Relaxed surfaces of CoRhGe2 (P21/c)

Miller indices refer to the conventional cell with roughly a = 6.4 Å, b = 6.3 Å, c = 5.6 Å, beta = 90.0°. A slab's termination, or an adsorbate's site, needn't be the most stable one. Unless it was free, the lattice is the bulk crystal's, which may come from another functional.

A (210) slab with H added as an adsorbate (12 Co, 24 Ge, 1 H and 12 Rh atoms), relaxed in RPBE with the first 28 atoms held:
49
Lattice="5.6128 0 0 -0.0179 14.2421 0 0 0 22.3036" pbc="T T F"
Ge 3.841 2.52 6.196
Ge 4.551 13.01 6.162
Ge 3.853 9.362 6.348
Ge 4.511 5.984 6.376
Rh 2.756 0.351 6.694
Rh 5.532 0.907 6.922
Co 5.567 3.951 6.941
Rh 0.01 10.931 6.92
Co 2.818 7.397 7.121
Co 2.886 4.462 7.17
Rh 2.841 11.516 7.177
Co 5.512 7.928 7.348
Ge 1.651 2.46 7.726
Ge 1.129 5.902 7.797
Ge 1.66 9.378 7.923
Ge 1.1 13.111 7.901
Ge 3.904 0.625 8.876
Ge 4.496 4.362 8.972
Ge 3.902 8.023 9.116
Ge 4.495 11.473 9.057
Rh 5.597 2.243 9.752
Rh 2.79 5.909 9.843
Co 0.024 9.48 9.791
Co 2.764 12.923 9.822
Rh 2.805 2.759 9.961
Co 2.813 9.987 9.981
Co 5.553 13.43 10.013
Rh -0.003 6.425 10.051
Ge 1.692 0.646 10.692
Ge 1.081 11.439 10.747
Ge 1.098 4.305 10.841
Ge 1.702 8.04 10.909
Ge 4.472 9.819 11.887
Ge 3.917 13.534 11.877
Ge 4.463 2.758 12.004
Ge 3.944 6.177 12.054
Co 0.085 0.73 12.462
Rh 2.74 11.399 12.626
Co 2.778 1.27 12.685
Co 2.702 4.2 12.653
Co 0.017 4.7 12.874
Rh 0.012 7.78 12.937
Rh 5.57 11.983 12.888
Rh 2.833 8.296 13.187
Ge 1.079 2.67 13.435
Ge 1.731 13.551 13.468
Ge 1.73 6.135 13.616
Ge 1.039 9.916 13.654
H 4.362 8.042 14.107

A (210) slab with H added as an adsorbate (12 Co, 24 Ge, 1 H and 12 Rh atoms), relaxed in RPBE with the first 28 atoms held:
49
Lattice="5.6128 0 0 -0.0179 14.2421 0 0 0 22.3036" pbc="T T F"
Ge 3.841 2.52 6.196
Ge 4.551 13.01 6.162
Ge 3.853 9.362 6.348
Ge 4.511 5.984 6.376
Rh 2.756 0.351 6.694
Rh 5.532 0.907 6.922
Co 5.567 3.951 6.941
Rh 0.01 10.931 6.92
Co 2.818 7.397 7.121
Co 2.886 4.462 7.17
Rh 2.841 11.516 7.177
Co 5.512 7.928 7.348
Ge 1.651 2.46 7.726
Ge 1.129 5.902 7.797
Ge 1.66 9.378 7.923
Ge 1.1 13.111 7.901
Ge 3.904 0.625 8.876
Ge 4.496 4.362 8.972
Ge 3.902 8.023 9.116
Ge 4.495 11.473 9.057
Rh 5.597 2.243 9.752
Rh 2.79 5.909 9.843
Co 0.024 9.48 9.791
Co 2.764 12.923 9.822
Rh 2.805 2.759 9.961
Co 2.813 9.987 9.981
Co 5.553 13.43 10.013
Rh -0.003 6.425 10.051
Ge 1.698 0.643 10.701
Ge 1.081 11.436 10.756
Ge 1.092 4.315 10.891
Ge 1.685 8.04 10.922
Ge 4.474 9.786 11.905
Ge 3.919 13.514 11.883
Ge 4.475 2.703 11.967
Ge 3.921 6.223 12.045
Co 0.098 0.714 12.474
Rh 2.733 11.374 12.638
Co 2.783 1.241 12.705
Co 2.801 4.192 12.79
Rh 0.046 7.741 12.879
Rh 5.565 11.965 12.894
Co 5.57 4.669 12.994
Rh 2.824 8.302 13.107
Ge 1.099 2.654 13.465
Ge 1.734 13.519 13.474
Ge 1.724 6.137 13.638
Ge 1.015 9.884 13.646
H 4.096 4.389 13.811

A (210) slab with H added as an adsorbate (12 Co, 24 Ge, 1 H and 12 Rh atoms), relaxed in RPBE with the first 28 atoms held:
49
Lattice="5.6128 0 0 -0.0179 14.2421 0 0 0 22.3036" pbc="T T F"
Ge 3.841 2.52 6.196
Ge 4.551 13.01 6.162
Ge 3.853 9.362 6.348
Ge 4.511 5.984 6.376
Rh 2.756 0.351 6.694
Rh 5.532 0.907 6.922
Co 5.567 3.951 6.941
Rh 0.01 10.931 6.92
Co 2.818 7.397 7.121
Co 2.886 4.462 7.17
Rh 2.841 11.516 7.177
Co 5.512 7.928 7.348
Ge 1.651 2.46 7.726
Ge 1.129 5.902 7.797
Ge 1.66 9.378 7.923
Ge 1.1 13.111 7.901
Ge 3.904 0.625 8.876
Ge 4.496 4.362 8.972
Ge 3.902 8.023 9.116
Ge 4.495 11.473 9.057
Rh 5.597 2.243 9.752
Rh 2.79 5.909 9.843
Co 0.024 9.48 9.791
Co 2.764 12.923 9.822
Rh 2.805 2.759 9.961
Co 2.813 9.987 9.981
Co 5.553 13.43 10.013
Rh -0.003 6.425 10.051
Ge 1.697 0.65 10.72
Ge 1.113 4.315 10.83
Ge 1.082 11.432 10.758
Ge 1.689 8.045 10.934
Ge 3.91 13.469 11.84
Ge 4.478 9.794 11.907
Ge 4.478 2.829 11.952
Ge 3.948 6.216 12.078
Co 5.611 0.762 12.53
Co 2.719 4.22 12.644
Rh 2.733 11.386 12.653
Co 2.855 1.263 12.757
Co 0.044 4.723 12.864
Rh 0.064 7.755 12.894
Rh 5.567 11.966 12.895
Rh 2.841 8.32 13.115
Ge 1.118 2.692 13.429
Ge 1.712 13.547 13.46
H 4.319 1.015 13.577
Ge 1.766 6.156 13.62
Ge 1.019 9.888 13.66

A (210) slab with S added as an adsorbate (12 Co, 24 Ge, 12 Rh and 1 S atoms), relaxed in RPBE with the first 28 atoms held:
49
Lattice="5.6128 0 0 -0.0179 14.2421 0 0 0 22.3036" pbc="T T F"
Ge 3.841 2.52 6.196
Ge 4.551 13.01 6.162
Ge 3.853 9.362 6.348
Ge 4.511 5.984 6.376
Rh 2.756 0.351 6.694
Rh 5.532 0.907 6.922
Co 5.567 3.951 6.941
Rh 0.01 10.931 6.92
Co 2.818 7.397 7.121
Co 2.886 4.462 7.17
Rh 2.841 11.516 7.177
Co 5.512 7.928 7.348
Ge 1.651 2.46 7.726
Ge 1.129 5.902 7.797
Ge 1.66 9.378 7.923
Ge 1.1 13.111 7.901
Ge 3.904 0.625 8.876
Ge 4.496 4.362 8.972
Ge 3.902 8.023 9.116
Ge 4.495 11.473 9.057
Rh 5.597 2.243 9.752
Rh 2.79 5.909 9.843
Co 0.024 9.48 9.791
Co 2.764 12.923 9.822
Rh 2.805 2.759 9.961
Co 2.813 9.987 9.981
Co 5.553 13.43 10.013
Rh -0.003 6.425 10.051
Ge 1.699 0.648 10.703
Ge 1.076 11.439 10.732
Ge 1.112 4.306 10.88
Ge 1.688 8.043 10.917
Ge 4.471 2.827 11.879
Ge 4.452 9.827 11.904
Ge 3.905 13.614 11.877
Ge 3.915 6.221 12.087
Co 0.081 0.816 12.44
Rh 2.723 11.459 12.608
Co 2.776 1.378 12.753
Co 2.731 4.198 12.762
Co -0.004 4.73 12.866
Rh 0.042 7.796 12.87
Rh 5.551 12.015 12.852
Rh 2.814 8.323 13.103
Ge 1.68 13.614 13.447
Ge 1.694 6.163 13.636
Ge 1.02 9.941 13.615
Ge 0.768 2.67 13.776
S 2.923 2.771 14.507

A (210) slab with S added as an adsorbate (12 Co, 24 Ge, 12 Rh and 1 S atoms), relaxed in RPBE with the first 28 atoms held:
49
Lattice="5.6128 0 0 -0.0179 14.2421 0 0 0 22.3036" pbc="T T F"
Ge 3.841 2.52 6.196
Ge 4.551 13.01 6.162
Ge 3.853 9.362 6.348
Ge 4.511 5.984 6.376
Rh 2.756 0.351 6.694
Rh 5.532 0.907 6.922
Co 5.567 3.951 6.941
Rh 0.01 10.931 6.92
Co 2.818 7.397 7.121
Co 2.886 4.462 7.17
Rh 2.841 11.516 7.177
Co 5.512 7.928 7.348
Ge 1.651 2.46 7.726
Ge 1.129 5.902 7.797
Ge 1.66 9.378 7.923
Ge 1.1 13.111 7.901
Ge 3.904 0.625 8.876
Ge 4.496 4.362 8.972
Ge 3.902 8.023 9.116
Ge 4.495 11.473 9.057
Rh 5.597 2.243 9.752
Rh 2.79 5.909 9.843
Co 0.024 9.48 9.791
Co 2.764 12.923 9.822
Rh 2.805 2.759 9.961
Co 2.813 9.987 9.981
Co 5.553 13.43 10.013
Rh -0.003 6.425 10.051
Ge 1.699 0.639 10.683
Ge 1.082 11.433 10.764
Ge 1.069 4.333 10.941
Ge 1.679 8.04 10.933
Ge 4.476 2.681 11.942
Ge 4.498 9.749 11.914
Ge 3.925 13.483 11.889
Ge 3.938 6.216 12.013
Co 0.088 0.706 12.457
Rh 2.746 11.343 12.644
Co 2.76 1.227 12.692
Co 2.775 4.091 12.689
Rh 0.087 7.712 12.901
Rh 5.576 11.938 12.913
Rh 2.849 8.265 13.093
Co 5.51 4.721 13.203
Ge 1.059 2.641 13.478
Ge 1.739 13.501 13.461
Ge 1.04 9.853 13.656
Ge 1.842 6.078 13.798
S 3.805 4.658 14.593

A (210) slab with S added as an adsorbate (12 Co, 24 Ge, 12 Rh and 1 S atoms), relaxed in RPBE with the first 28 atoms held:
49
Lattice="5.6128 0 0 -0.0179 14.2421 0 0 0 22.3036" pbc="T T F"
Ge 3.841 2.52 6.196
Ge 4.551 13.01 6.162
Ge 3.853 9.362 6.348
Ge 4.511 5.984 6.376
Rh 2.756 0.351 6.694
Rh 5.532 0.907 6.922
Co 5.567 3.951 6.941
Rh 0.01 10.931 6.92
Co 2.818 7.397 7.121
Co 2.886 4.462 7.17
Rh 2.841 11.516 7.177
Co 5.512 7.928 7.348
Ge 1.651 2.46 7.726
Ge 1.129 5.902 7.797
Ge 1.66 9.378 7.923
Ge 1.1 13.111 7.901
Ge 3.904 0.625 8.876
Ge 4.496 4.362 8.972
Ge 3.902 8.023 9.116
Ge 4.495 11.473 9.057
Rh 5.597 2.243 9.752
Rh 2.79 5.909 9.843
Co 0.024 9.48 9.791
Co 2.764 12.923 9.822
Rh 2.805 2.759 9.961
Co 2.813 9.987 9.981
Co 5.553 13.43 10.013
Rh -0.003 6.425 10.051
Ge 1.679 0.644 10.711
Ge 1.098 4.302 10.841
Ge 1.038 11.448 10.806
Ge 1.685 8.04 10.927
Ge 4.468 9.732 11.845
Ge 3.936 13.563 11.815
Ge 4.469 2.741 12.02
Ge 3.94 6.188 12.084
Co 0.098 0.745 12.491
Rh 2.79 11.358 12.566
Co 2.769 1.245 12.692
Co 2.705 4.187 12.652
Co 0.023 4.709 12.869
Rh 0.04 7.77 12.892
Rh 2.814 8.313 13.11
Rh 5.552 12.094 13.156
Ge 1.082 2.671 13.455
Ge 1.74 6.144 13.601
Ge 1.002 9.918 13.662
Ge 1.879 13.523 13.685
S 3.694 12.183 14.646

A (210) slab (12 Co, 24 Ge and 12 Rh atoms), relaxed in RPBE with the first 28 atoms held:
48
Lattice="5.6128 0 0 -0.0179 14.2421 0 0 0 22.3036" pbc="T T F"
Ge 3.841 2.52 6.196
Ge 4.551 13.01 6.162
Ge 3.853 9.362 6.348
Ge 4.511 5.984 6.376
Rh 2.756 0.351 6.694
Rh 5.532 0.907 6.922
Co 5.567 3.951 6.941
Rh 0.01 10.931 6.92
Co 2.818 7.397 7.121
Co 2.886 4.462 7.17
Rh 2.841 11.516 7.177
Co 5.512 7.928 7.348
Ge 1.651 2.46 7.726
Ge 1.129 5.902 7.797
Ge 1.66 9.378 7.923
Ge 1.1 13.111 7.901
Ge 3.904 0.625 8.876
Ge 4.496 4.362 8.972
Ge 3.902 8.023 9.116
Ge 4.495 11.473 9.057
Rh 5.597 2.243 9.752
Rh 2.79 5.909 9.843
Co 0.024 9.48 9.791
Co 2.764 12.923 9.822
Rh 2.805 2.759 9.961
Co 2.813 9.987 9.981
Co 5.553 13.43 10.013
Rh -0.003 6.425 10.051
Ge 1.694 0.645 10.687
Ge 1.101 4.307 10.836
Ge 1.08 11.436 10.751
Ge 1.691 8.045 10.929
Ge 4.479 9.797 11.905
Ge 3.917 13.525 11.881
Ge 4.464 2.76 12.01
Ge 3.944 6.201 12.08
Co 0.084 0.732 12.455
Co 2.707 4.199 12.645
Rh 2.734 11.388 12.627
Co 2.779 1.262 12.683
Co 0.028 4.709 12.87
Rh 0.062 7.756 12.883
Rh 5.567 11.973 12.89
Rh 2.839 8.312 13.109
Ge 1.083 2.673 13.433
Ge 1.725 13.54 13.459
Ge 1.754 6.143 13.611
Ge 1.028 9.894 13.648
